Relaxed structures: Ir3Sc on amorphous Al2O3

The learned potential PET-MAD made the oxide and the electrode by melting and quenching. DFT then relaxed the atoms toward forces of 0.1 eV/Å.

A periodic stack of oxide and electrode (Al58Ir54O87Sc18), relaxed in r2SCAN:
217
Lattice="10.5 0 0 0 10.5 0 0 0 26.6585" pbc="T T T"
O 0.017 9.951 0.017
O 8.039 8.138 0.193
Al 10.467 3.145 0.574
O 7.479 5.372 0.669
O 2.374 5.724 0.678
Al 0.738 6.168 0.841
O 1.75 2.958 1.234
O 4.608 4.305 1.305
O 4.836 1.437 1.357
O 9.671 1.692 1.366
O 7.053 2.893 1.353
O 10.388 4.717 1.519
O 3.034 9.285 1.483
O 7.236 10.472 1.537
Al 0.011 0.106 1.712
Al 5.431 10.173 1.662
Al 7.977 1.499 1.897
O 6.018 8.396 1.886
Al 7.813 8.763 1.869
Al 3.316 5.28 2.041
Al 5.429 2.916 2.096
O 0.799 7.443 2.115
O 1.458 0.748 2.426
Al 7.635 5.599 2.404
O 9.499 9.371 2.533
Al 2.37 8.09 2.576
O 8.381 7.182 2.714
O 3.635 6.889 2.799
Al 1.882 2.576 2.978
Al 5.32 7.404 3.126
Al 2.978 0.094 3.194
O 6.089 5.804 3.215
O 8.39 4.267 3.32
Al 10.119 4.455 3.271
O 2.719 4.351 3.43
Al 9.974 7.641 3.392
O 4.712 10.206 3.377
O 7.918 1.552 3.617
O 5.8 3.226 3.796
O 0.403 3.011 3.904
O 2.964 1.696 4.041
O 10.411 5.939 4.036
O 2.108 9.186 3.965
Al 7.643 3.113 4.529
Al 5.697 4.776 4.642
O 5.67 8.122 4.624
O 10.208 0.301 5.11
Al 8.398 0.632 5.094
Al 2.976 4.917 5.146
O 10.448 8.04 5.143
Al 5.355 9.847 5.204
Al 0.941 9.48 5.348
Al 0.043 2.073 5.421
O 4.497 5.848 5.352
O 7.029 10.264 5.521
O 8.827 2.34 5.687
O 7.017 4.366 5.682
Al 3.182 1.888 5.812
Al 0.128 6.303 5.785
O 4.211 0.508 6.037
O 3.538 3.564 6.093
O 1.691 5.562 6.087
Al 5.345 7.266 6.148
O 1.446 2.074 6.441
O 9.401 5.551 6.705
O 4.62 8.704 6.726
O 1.861 9.853 6.748
O 6.877 6.848 6.863
Al 7.723 5.233 7.117
Al 3.584 9.907 7.482
Sc 2.202 4.123 7.798
Sc 1.148 0.744 8.235
Sc 7.454 7.897 8.613
Ir 6.178 1.011 8.936
Ir 7.877 2.859 8.856
Ir 10.117 4.721 8.896
Ir 3.588 1.12 9.408
Ir 5.205 3.387 9.529
Ir 5.182 6.02 9.506
Ir 1.106 7.035 9.468
Ir 7.494 5.192 9.589
Ir 9.466 1.087 9.688
Ir 1.269 2.904 9.896
Ir 2.463 9.161 9.881
Ir 3.051 4.99 10.102
Ir 5.207 9.489 10.141
Ir 10.383 9.184 10.258
Ir 7.781 9.858 10.423
Ir 9.277 6.836 10.463
Sc 9.219 3.282 11.119
Ir 6.741 7.391 11.145
Ir 0.664 5.242 11.188
Ir 3.934 7.413 11.225
Ir 1.31 0.691 11.258
Sc 5.931 1.509 11.518
Ir 3.383 2.542 11.582
Sc 5.45 4.853 11.931
Ir 3.568 10.054 12.05
Sc 1.36 7.954 12.3
Ir 8.821 8.445 12.476
Ir 0.998 3.077 12.624
Ir 8.249 5.634 12.592
Ir 6.234 9.553 12.659
Ir 2.809 5.06 12.782
Ir 7.381 3.268 12.982
Sc 10.035 0.492 13.397
Ir 2.376 1.221 13.732
Ir 0.282 5.485 13.651
Ir 4.06 7.974 13.734
Ir 4.594 3.005 13.849
Sc 6.66 7.105 14.148
Ir 6.873 1.189 14.312
Ir 9.719 3.182 14.449
Ir 10.161 7.878 14.584
Ir 4.527 5.504 14.743
Ir 7.948 9.474 14.703
Sc 4.637 10.379 14.686
Ir 2.159 6.732 14.849
Ir 1.72 9.526 14.811
Sc 2.072 3.96 15.091
Ir 8.858 5.619 15.306
Sc 6.945 3.743 15.408
Ir 0.665 1.456 15.864
Ir 3.222 1.585 16.239
Ir 8.565 1.493 16.265
Ir 5.586 8.524 16.409
Ir 10.042 9.769 16.39
Ir 8.164 7.778 16.608
Ir 4.598 3.767 16.668
Ir 5.735 1.386 16.756
Ir 6.326 5.871 16.829
Ir 10.076 3.647 16.914
Ir 1.777 8.21 16.949
Ir 3.712 6.402 17.092
Ir 1.137 5.68 17.609
Sc 3.691 9.759 17.792
Sc 7.38 10.137 17.803
Ir 8.708 5.538 17.916
Sc 2.269 3.29 18.008
Sc 10.188 7.938 18.351
Sc 7.705 3.096 18.467
Sc 5.614 7.436 18.777
Al 2.998 5.824 19.41
Al 10.349 4.688 19.5
O 4.319 9.053 19.784
O 3.039 3.978 19.871
O 7.104 9.462 19.919
O 7.129 6.732 20.193
O 8.378 2.063 20.294
O 6.415 3.8 20.429
O 9.859 8.154 20.439
O 4.582 6.33 20.486
O 0.483 3.272 20.577
O 2.196 6.985 20.647
Al 8.093 8.111 20.59
Al 5.57 9.976 20.667
Al 6.124 5.455 20.803
O 0.527 0.562 21.035
Al 2.178 3.121 21.093
Al 6.944 2.355 21.229
O 10.235 5.591 21.174
Al 0.564 7.145 21.295
O 5.581 1.177 21.35
Al 9.716 1.602 21.399
Al 3.706 7.871 21.355
O 2.828 1.645 21.947
Al 1.745 0.198 22.122
O 2.561 9.13 22.125
O 5.185 9.079 22.134
Al 0.192 4.349 22.307
O 7.938 8.104 22.383
O 8.67 0.527 22.473
O 1.984 4.268 22.467
Al 4.445 1.784 22.641
O 6.4 5.541 22.632
O 10.014 2.788 22.797
O 4.559 3.58 22.946
O 7.142 2.661 23.029
O 3.622 6.818 22.988
O 0.684 7.315 23.129
Al 3.367 5.032 23.166
Al 8.585 9.492 23.276
Al 6.966 7.031 23.386
Al 6.178 4.037 23.553
Al 1.873 8.557 23.661
Al 5.556 9.625 23.778
O 1.193 10.267 23.825
O 10.223 4.92 23.976
O 4.752 0.746 24.057
Al 7.809 1.298 24.144
O 7.179 10.118 24.186
O 5.716 7.91 24.307
Al 9.905 6.637 24.374
O 9.539 8.63 24.456
Al 9.99 3.144 24.554
O 8.022 6.495 24.695
O 9.462 1.323 24.843
Al 4.196 7.033 24.822
O 3.567 5.298 24.878
O 2.962 8.395 25.128
Al 0.547 0.588 25.287
O 6.213 4.338 25.276
O 6.861 1.921 25.6
O 0.915 2.617 25.592
Al 5.191 1.347 25.9
O 4.054 2.806 25.859
O 2.279 0.591 26.089
O 9.134 3.607 26.067
O 10.48 6.948 26.102
Al 4.62 4.669 26.16
Al 9.6 8.529 26.178
O 5.222 6.486 26.269
Al 7.031 6.723 26.252
Al 2.489 2.309 26.431
Al 7.417 3.639 26.436
Al 3.224 9.641 26.433
O 4.932 10.103 26.414

A periodic stack of oxide and electrode (Al58Ir54O87Sc18), relaxed in r2SCAN:
217
Lattice="10.5 0 0 0 10.5 0 0 0 27.3941" pbc="T T T"
O 2.353 3.921 0.047
Al 2.541 5.77 0.117
O 5.881 3.436 0.212
O 8.767 4.113 0.273
O 6.223 5.908 0.444
Al 0.015 0.402 0.547
O 3.65 1.309 0.52
Al 5.395 1.763 0.523
O 1.377 9.731 0.729
Al 3.18 10.036 0.763
Al 2.346 2.456 0.933
O 0.76 5.93 0.985
Al 0.795 7.794 0.954
Al 7.209 4.604 1.205
Al 5.393 7.421 1.182
O 9.404 8.07 1.285
Al 9.898 4.953 1.414
O 3.741 6.599 1.365
O 4.623 9.32 1.528
O 9.912 1.02 2.082
O 8.46 5.695 2.149
O 5.762 1.286 2.185
O 1.734 7.9 2.48
O 2.186 2.145 2.641
O 0.03 3.826 2.605
O 6.287 7.565 2.714
O 7.632 9.822 2.738
Al 5.85 9.998 2.694
O 6.856 3.968 2.822
Al 8.364 8.199 2.901
Al 0.423 2.143 3.015
O 3.008 4.78 3.131
Al 2.847 6.502 3.064
Al 6.185 2.469 3.456
Al 8.945 0.345 3.687
O 9.779 9.103 3.744
Al 7.779 5.4 3.796
Al 3.021 3.262 3.903
Al 0.672 8.033 3.874
O 7.615 1.647 4.097
Al 0.412 4.699 4.161
O 0.971 6.321 4.189
O 5.251 9.503 4.242
O 8.253 7.124 4.337
O 4.661 2.686 4.439
Al 5.578 7.481 4.415
O 10.477 1.294 4.452
O 3.729 7.267 4.546
O 9.209 4.667 4.729
O 6.202 5.662 4.742
O 1.445 3.409 4.814
O 1.338 8.894 5.196
O 8.673 0.028 5.698
Al 7.594 1.457 5.87
Al 0.923 1.903 5.877
Al 2.765 8.135 5.876
O 6.355 8.182 5.993
Al 10.259 9.644 5.987
Al 5.399 9.749 5.985
O 2.788 1.692 6.124
Al 7.998 7.435 6.101
O 5.894 0.96 6.208
Al 6.369 4.7 6.237
O 7.53 3.26 6.282
Al 4.501 2.243 6.401
Al 9.111 4.17 6.423
O 9.652 8.013 6.598
O 3.711 9.487 6.553
O 0.838 0.299 6.802
O 10.248 2.852 6.83
O 4.887 4.002 6.827
O 7.627 5.814 6.903
O 2.039 7.459 7.337
Al 2.581 0.289 7.357
O 10.074 5.322 7.429
Al 0.329 6.977 7.701
Sc 0.315 3.598 8.687
Sc 4.284 4.364 8.805
Sc 8.422 5.852 8.897
Ir 4.202 1.45 8.953
Sc 2.593 8.089 9.422
Ir 8.101 8.785 9.638
Ir 5.938 10.221 9.581
Ir 2.036 0.481 9.916
Ir 1.75 5.525 9.937
Ir 2.51 2.972 10.119
Ir 8.472 3.377 10.133
Ir 10.42 7.315 10.068
Ir 6.131 2.407 10.199
Ir 8.215 0.799 10.256
Ir 5.834 7.698 10.323
Ir 10.338 9.867 10.359
Ir 6.373 4.936 10.494
Ir 0.05 2.003 10.957
Ir 3.953 5.975 11.057
Ir 10.111 4.959 11.308
Ir 8.136 6.763 11.326
Sc 4.366 0.238 11.617
Sc 4.715 3.531 12.157
Ir 1.603 6.942 12.22
Sc 7.148 9.123 12.225
Ir 1.669 9.579 12.18
Ir 2.08 4.363 12.26
Ir 4.038 8.209 12.314
Ir 9.817 8.394 12.498
Ir 9.294 0.445 12.634
Ir 6.924 1.401 12.598
Ir 2.28 1.747 12.564
Ir 5.971 6.492 12.676
Sc 7.933 4.24 12.811
Ir 10.364 3.004 13.34
Ir 8.338 6.844 14.039
Sc 3.456 5.852 14.174
Ir 3.304 9.869 14.156
Sc 0.229 5.675 14.284
Ir 6.13 3.002 14.427
Sc 0.873 0.618 14.548
Ir 0.953 8.358 14.462
Sc 3.897 1.845 14.687
Ir 2.036 3.624 14.726
Ir 4.988 7.994 14.678
Sc 6.196 10.432 14.82
Ir 9.009 9.37 14.909
Sc 8.573 1.797 15.044
Ir 6.262 5.553 15.064
Ir 8.607 4.412 15.531
Ir 7.123 8.066 16.041
Ir 2.784 7.946 16.234
Ir 9.5 7.218 16.38
Ir 4.79 3.946 16.547
Ir 0.366 3.735 16.65
Ir 2.802 0.137 16.652
Ir 2.579 5.26 16.789
Ir 4.877 6.532 16.909
Ir 0.456 9.239 16.857
Ir 7.63 0.193 16.978
Ir 5.122 1.248 16.998
Ir 2.65 2.577 17.111
Ir 5.045 9.226 17.073
Ir 0.285 1.162 17.257
Ir 8.652 2.644 17.548
Ir 6.935 4.84 17.591
Ir 1.012 6.857 17.889
Ir 9.404 5.307 18.065
Sc 7.193 7.292 18.488
Sc 2.673 8.949 18.643
Sc 6.299 2.657 18.829
Sc 0.841 3.607 19.168
Al 10.454 0.458 19.658
O 1.461 10.028 19.994
Al 0.472 6.399 20.304
O 6.48 7.212 20.444
O 3.515 8.473 20.428
O 0.168 2.106 20.455
O 9.311 9.933 20.489
O 1.521 4.942 20.688
O 5.836 2.887 20.892
Al 4.83 7.518 21.03
O 9.374 7.016 21.12
O 4.287 5.756 21.193
Al 2.089 9.096 21.282
Al 5.506 4.518 21.539
Al 7.686 6.734 21.631
O 1.405 7.503 21.7
Al 9.293 8.77 21.713
Al 2.807 4.606 21.877
Al 0.309 2.674 22.113
O 2.102 2.922 22.307
O 7.018 0.464 22.363
Al 5.866 1.819 22.359
O 6.931 5.287 22.37
O 5.151 8.693 22.367
O 10.125 4.169 22.653
O 7.813 8.196 22.661
O 2.303 10.068 22.743
O 4.431 3.851 22.829
O 4.411 1.042 23.112
O 10.036 1.342 23.114
O 10.201 9.195 23.157
Al 1.858 7.036 23.338
Al 6.686 9.435 23.283
O 7.107 2.694 23.392
O 2.658 5.499 23.448
Al 4.006 9.602 23.413
Al 8.278 1.282 23.533
Al 3.073 2.133 23.563
Al 0.798 0.07 23.777
Al 7.134 4.377 23.911
Al 10.229 5.008 24.12
O 0.317 6.693 24.18
O 2.969 8.139 24.203
Al 3.95 4.727 24.486
O 1.742 1.39 24.584
O 5.416 9.498 24.607
O 7.893 10.334 24.567
Al 10.039 8.263 24.679
O 8.563 4.816 24.82
O 3.231 3.203 25.006
O 5.762 4.731 24.959
O 0.817 9.428 25.277
O 0.33 3.929 25.465
O 8.571 2.105 25.55
Al 1.67 2.792 25.834
Al 2.316 8.624 25.774
O 8.913 7.809 25.851
Al 9.156 3.639 26.033
Al 7.889 0.643 26.12
O 3.808 5.588 26.165
Al 5.45 9.56 26.337
O 3.668 9.474 26.538
Al 5.358 4.91 26.682
O 6.207 0.657 26.777
O 1.832 7.39 26.883
O 8.98 10.284 27.194
O 0.985 1.8 27.299
O 6.515 8.483 27.313
Al 8.368 8.533 27.28

A periodic stack of oxide and electrode (Al58Ir54O87Sc18), relaxed in r2SCAN:
217
Lattice="10.5 0 0 0 10.5 0 0 0 26.8971" pbc="T T T"
O 10.445 7.486 0.111
Al 6.069 8.767 0.108
O 6.08 10.479 0.105
O 4.3 5.561 0.186
Al 5.427 4.227 0.422
O 7.139 4.195 0.364
O 7.768 8.379 0.629
Al 0.901 3.53 0.791
Al 2.626 5.552 0.803
O 0.621 1.737 0.858
Al 5.837 1.398 0.985
O 4.647 8.262 0.993
O 0.751 9.604 1.26
Al 8.149 3.512 1.567
O 2.5 3.825 1.589
O 9.902 4.034 1.642
O 7.476 1.79 1.823
Al 0.513 7.878 1.859
O 1.689 6.492 1.974
Al 0.824 0.549 2.248
O 4.517 1.433 2.2
O 5.181 4.074 2.232
Al 7.843 7.823 2.291
O 9.407 7.05 2.45
Al 3.747 3.068 2.639
O 6.356 6.893 2.566
Al 4.737 7.733 2.638
Al 9.617 5.336 2.939
Al 8.122 0.562 3.01
O 7.942 4.629 2.988
Al 6.257 5.196 3.089
O 9.862 0.573 3.216
O 7.654 9.316 3.24
O 2.222 0.783 3.344
Al 3.99 0.332 3.515
O 3.825 6.506 3.496
Al 2.009 6.534 3.747
O 1.103 8.166 3.721
O 4.566 9.151 3.72
O 0.361 5.474 4.145
O 3.141 3.049 4.29
O 7.834 1.173 4.637
O 4.883 1.246 4.749
O 5.817 5.117 4.738
O 0.179 2.476 4.82
Al 1.8 1.791 4.861
O 7.756 7.075 5.133
Al 7.751 8.782 5.06
Al 9.716 0.812 5.175
Al 0.463 8.837 5.26
O 2.446 5.896 5.406
O 9.287 9.505 5.44
Al 4.218 5.695 5.455
O 0.946 0.082 5.586
Al 6.383 0.955 5.607
Al 4.718 8.833 5.603
Al 7.215 5.542 5.76
O 6.351 9.649 5.775
Al 4.136 2.581 5.851
Al 0.769 5.711 5.883
O 8.372 4.269 5.976
Al 9.787 3.284 6.133
O 3.335 9.647 6.089
O 4.85 7.196 6.227
O 0.421 7.407 6.322
O 2.675 1.751 6.416
O 4.334 4.207 6.563
O 9.323 1.668 6.752
O 5.769 2.058 6.899
O 0.153 4.553 7.013
Al 2.279 0.098 7.082
O 6.593 5.344 7.414
Al 5.575 3.902 7.913
Sc 8.609 4.77 8.349
Sc 5.473 7.024 8.322
Sc 9.125 0.534 8.405
Sc 0.326 7.518 8.378
Sc 5.699 1.126 8.857
Ir 1.355 9.838 9.226
Ir 6.785 9.152 9.484
Ir 3.938 8.972 9.56
Ir 7.783 6.836 9.742
Ir 3.31 0.902 9.834
Ir 4.258 3.292 9.921
Ir 7.532 3.175 10.05
Ir 9.333 8.938 10.011
Ir 1.857 5.031 10.321
Ir 0.013 0.989 10.52
Ir 10.16 3.58 10.513
Ir 5.873 5.141 10.484
Ir 1.979 7.627 10.519
Ir 10.18 6.255 10.577
Ir 7.849 0.721 10.762
Ir 2.098 2.663 11.199
Ir 4.401 7.054 11.159
Ir 5.391 10.297 11.331
Ir 8.076 5.025 11.913
Sc 2.787 9.897 12.043
Sc 5.611 2.417 12.116
Ir 3.61 4.609 12.232
Sc 7.754 7.738 12.259
Ir 9.591 9.977 12.433
Ir 0.222 7.814 12.649
Sc 0.625 4.809 12.748
Ir 0.888 1.199 12.868
Sc 8.82 2.598 12.86
Ir 5.807 5.798 13.005
Ir 2.605 6.93 13.034
Ir 5.312 8.412 13.21
Ir 7.15 10.377 13.287
Ir 3.103 2.365 13.649
Ir 4.609 0.42 13.992
Ir 9.244 6.109 14.182
Ir 7.393 4.191 14.513
Ir 9.359 0.738 14.634
Ir 2.32 4.79 14.672
Ir 0.618 2.719 14.794
Sc 4.809 4.265 14.992
Ir 6.889 6.95 15.003
Sc 1.634 10.19 14.972
Ir 1.019 7.106 15.111
Ir 6.734 1.602 15.283
Sc 3.96 7.364 15.34
Sc 9.24 8.591 15.251
Ir 6.295 9.408 15.543
Ir 0.176 4.835 16.239
Ir 8.877 2.733 16.285
Ir 4.005 9.844 16.438
Ir 4.364 2.089 16.527
Ir 8.232 5.468 16.744
Ir 8.261 0.032 16.882
Ir 0.228 0.936 16.915
Ir 1.93 2.975 16.926
Ir 6.48 3.502 17.048
Ir 5.715 6.085 17.124
Ir 2.288 6.126 17.206
Ir 1.616 8.754 17.168
Ir 7.665 7.993 17.353
Ir 4.019 4.379 17.659
Ir 2.513 0.685 17.775
Ir 10.095 6.985 17.78
Sc 5.946 0.566 17.909
Sc 4.33 7.849 18.26
Sc 9.924 9.53 18.747
Sc 0.546 3.981 18.898
Al 7.723 4.232 19.273
Al 1.444 6.891 19.327
O 9.256 3.38 19.777
O 5.867 0.26 19.999
O 1.365 5.331 20.227
O 6.437 3.302 20.257
Al 9.18 7.056 20.267
O 4.448 8.175 20.263
O 7.917 5.759 20.385
O 1.159 2.667 20.554
O 1.461 8.136 20.557
O 8.781 8.787 20.552
O 0.133 0.221 20.723
Al 6.716 1.623 20.763
O 3.142 0.259 20.936
Al 4.676 9.824 20.899
Al 9.951 2.227 20.974
Al 1.629 9.796 21.026
O 8.363 1.18 21.132
Al 2.564 1.946 21.328
O 3.59 3.449 21.292
Al 2.341 4.776 21.543
Al 9.144 10.144 21.552
O 5.325 5.687 21.697
Al 5.338 3.699 21.806
Al 4.357 7.192 21.757
Al 7.074 5.652 21.916
O 10.041 6.826 21.947
O 2.764 6.501 22.07
O 5.693 1.765 22.166
Al 1.204 7.433 22.418
O 4.843 8.943 22.531
O 7.179 4.029 22.589
O 9.966 2.759 22.723
O 1.429 9.211 22.712
O 1.807 1.347 22.886
O 7.559 6.874 23.025
O 1.895 4.171 23.158
O 9.47 10.296 23.298
Al 8.549 3.457 23.548
O 4.882 3.591 23.691
Al 9.443 6.482 23.664
Al 0.784 0.002 23.762
Al 1.047 2.706 23.789
Al 5.865 2.147 23.858
O 0.7 6.84 24.139
Al 5.055 9.764 24.112
O 7.62 1.965 24.335
Al 3.354 4.294 24.253
O 9.207 4.865 24.283
O 6.885 9.646 24.284
Al 7.179 7.847 24.394
O 3.763 5.923 24.54
Al 8.331 0.302 24.598
O 4.748 0.947 24.566
O 0.331 1.511 24.933
O 8.823 7.751 24.927
O 2.639 2.95 25.209
O 4.025 8.833 25.168
O 1.091 9.607 25.317
O 6.026 7.49 25.676
Al 3.669 1.676 25.834
Al 0.98 6.614 25.84
Al 4.236 6.995 25.787
Al 2.612 9.211 26.138
O 9.202 10.323 26.122
Al 0.515 0.482 26.396
Al 9.188 8.548 26.429
O 2.504 7.377 26.476
O 2.753 0.418 26.63
O 1.266 4.992 26.619
O 4.973 2.571 26.779

A periodic stack of oxide and electrode (Al58Ir54O87Sc18), relaxed in r2SCAN:
217
Lattice="10.5 0 0 0 10.5 0 0 0 27.4763" pbc="T T T"
O 1.53 1.769 0.059
O 7.645 9.826 0.194
O 4.271 2.995 0.333
Al 3.384 1.471 0.358
O 5.325 7.699 0.5
Al 8.918 5.469 0.58
Al 1.715 5.642 0.641
O 4.751 0.134 0.684
Al 4.094 8.998 0.75
Al 9.522 9.839 0.82
Al 5.881 3.4 0.93
O 8.337 3.761 0.884
O 0.895 9.83 0.932
Al 6.459 0.219 1.129
O 0.052 5.237 1.137
O 7.833 6.621 1.142
O 9.531 1.058 1.154
O 1.929 7.301 1.227
O 6.773 1.927 1.303
Al 0.92 1.058 1.623
Al 6.223 6.593 1.652
O 5.409 4.964 1.806
Al 8.588 2.284 2.03
O 2.771 1.498 2.169
O 2.192 4.76 2.246
O 9.203 8.915 2.267
O 3.667 9.057 2.501
O 10.495 2.693 2.735
O 6.488 9.872 2.747
Al 0.442 4.435 2.755
Al 3.862 4.921 2.817
Al 2.542 7.694 2.817
Al 7.751 8.641 3.227
O 0.63 0.259 3.308
O 6.519 7.325 3.266
O 3.878 6.611 3.352
O 7.958 1.925 3.629
Al 10.399 9.178 3.585
Al 4.873 9.843 3.6
Al 3.393 2.115 3.712
O 1.107 7.867 3.784
O 4.24 3.688 3.99
O 4.833 1.044 4.086
O 10.026 4.984 4.084
Al 0.351 1.713 4.276
Al 5.215 7.127 4.474
O 8.924 8.791 4.598
Al 6.612 1.534 4.671
O 1.912 2.545 4.675
O 4.933 8.779 4.999
O 2.053 5.731 5.415
O 5.524 5.814 5.515
Al 1.203 7.232 5.541
O 10.171 0.786 5.604
O 7.111 0.226 5.806
O 6.287 2.844 5.766
Al 5.012 4.102 5.784
Al 9.672 5.076 5.794
Al 1.987 4.039 5.876
O 1.391 8.93 6.015
O 10.059 6.821 6.161
Al 8.907 8.155 6.244
O 0.326 3.864 6.502
O 8.085 4.87 6.542
O 7.247 7.678 6.461
Al 8.647 0.644 6.567
O 3.51 3.655 6.647
Al 0.657 10.316 6.9
Sc 5.922 9.212 6.976
Al 6.712 6.031 7.066
O 8.737 2.252 7.276
Al 7.267 3.338 7.332
O 9.383 9.589 7.253
O 5.804 4.482 7.485
O 0.931 1.385 7.771
Al 10.382 2.855 7.977
Ir 1.999 8.729 8.148
Sc 4.282 3.733 8.638
Ir 6.155 0.028 9.284
Sc 2.165 0.712 9.279
Ir 5.104 7.874 9.255
Sc 10.108 8.698 9.35
Ir 9.974 4.762 9.664
Ir 7.243 5.9 9.65
Ir 6.736 2.478 9.795
Ir 7.521 8.447 9.96
Ir 2.008 3.844 10.146
Ir 3.751 6.009 10.172
Ir 1.241 6.331 10.28
Ir 8.465 0.507 10.408
Ir 2.358 8.624 10.544
Ir 4.233 1.983 10.656
Ir 10.178 2.409 10.698
Ir 4.492 9.667 10.986
Ir 5.611 4.41 11.056
Ir 8.195 4.073 11.264
Ir 0.378 10.425 11.316
Ir 8.979 6.693 11.466
Ir 6.342 0.746 11.896
Ir 1.902 1.942 11.934
Sc 6.167 7.085 11.853
Ir 0.672 7.952 12.334
Ir 3.431 4.058 12.44
Sc 0.541 4.764 12.378
Sc 8.268 9.314 12.497
Sc 3.199 6.813 12.623
Ir 2.58 10.039 12.785
Sc 9.149 1.791 13.091
Ir 6.495 2.99 13.139
Ir 4.298 1.422 13.502
Ir 5.154 9.271 13.464
Ir 8.263 5.179 13.626
Ir 5.559 5.326 13.707
Ir 0.066 10.028 14.016
Ir 9.409 7.433 14.147
Ir 1.934 3.048 14.256
Ir 6.776 0.751 14.438
Ir 10.086 3.783 14.773
Sc 2.138 8.51 14.84
Ir 3.295 5.141 14.881
Ir 0.967 6.091 15.055
Ir 2.238 0.731 15.23
Ir 4.525 7.483 15.218
Ir 7.744 3.193 15.325
Sc 7.069 7.063 15.348
Ir 8.46 9.676 15.36
Sc 4.618 2.886 15.696
Sc 4.823 10.241 16.086
Sc 10.357 1.685 16.321
Ir 10.311 7.99 16.559
Ir 1.59 3.942 16.714
Sc 9.531 5.366 16.918
Ir 7.429 1.008 17.042
Ir 4.863 5.457 16.977
Ir 1.678 9.656 17.157
Ir 6.713 3.58 17.44
Sc 2.379 6.739 17.381
Ir 2.735 1.577 17.645
Ir 7.665 8.606 17.574
Ir 5.246 7.955 17.664
Ir 9.694 10.232 17.792
Ir 7.055 6.082 17.977
Ir 5.222 1.65 18.231
Ir 3.519 3.951 18.276
Ir 3.886 9.79 18.465
Al 9.638 7.689 18.919
O 9.163 5.846 19.036
Sc 7 10.368 19.366
Sc 1.173 10.35 19.556
Al 9.793 4.654 20.2
O 0.118 8.462 20.243
O 10.434 2.94 20.428
O 3.27 3.821 20.531
O 0.726 5.507 20.588
O 8.295 0.725 20.932
Al 1.735 2.928 20.899
O 5.97 5.849 21.074
O 1.813 1.148 21.152
O 8.336 3.982 21.239
O 7.623 8.464 21.204
Al 9.03 2.276 21.338
Al 4.427 4.905 21.301
Al 6.58 7.294 21.926
Al 0.647 8.415 21.878
Al 1.644 5.557 22.024
O 3.345 6.199 21.989
O 2.31 9.129 22.009
Al 8.355 9.811 22.003
Al 6.981 4.729 22.068
Al 2.865 0.45 22.385
O 1.514 3.828 22.473
O 5.473 3.852 22.472
O 5.26 8.142 22.733
O 9.984 9.495 22.734
O 0.904 6.966 22.835
Al 3.455 7.872 22.767
O 3.34 2.066 23.088
O 9.119 2.08 23.131
O 7.431 6.106 23.167
O 7.182 10.22 23.276
O 3.951 10.188 23.583
Al 4.917 2.646 23.723
Al 5.609 9.604 23.765
Al 2.372 3.49 24.014
O 9.809 4.992 24.19
Al 7.895 1.205 24.332
Al 9.903 3.207 24.328
O 6.26 1.814 24.368
O 2.048 5.286 24.427
Al 0.536 6.321 24.526
O 3.023 7.882 24.489
Al 10.161 9.356 24.517
O 9.691 7.587 24.625
Al 8.411 6.293 24.734
O 1.018 2.572 24.837
O 3.961 3.566 24.912
O 1.165 10.097 25.099
O 8.772 10.264 25.177
Al 3.349 9.591 25.306
O 8.654 2.574 25.482
O 5.223 9.118 25.454
Al 2.92 6.394 25.575
O 7.323 7.547 25.65
O 4.733 6.117 25.703
Al 1.541 1.195 25.873
O 3.259 0.794 26.05
O 1.214 6.855 26.246
Al 5.633 7.532 26.151
O 8.576 5.304 26.305
Al 8.236 8.926 26.276
Al 4.432 4.329 26.422
Al 7.908 3.684 26.57
O 6.211 4.009 26.752
O 2.95 8.798 26.918
O 2.956 5.171 27.017
O 9.838 8.638 26.985
Al 1.194 8.392 27.353
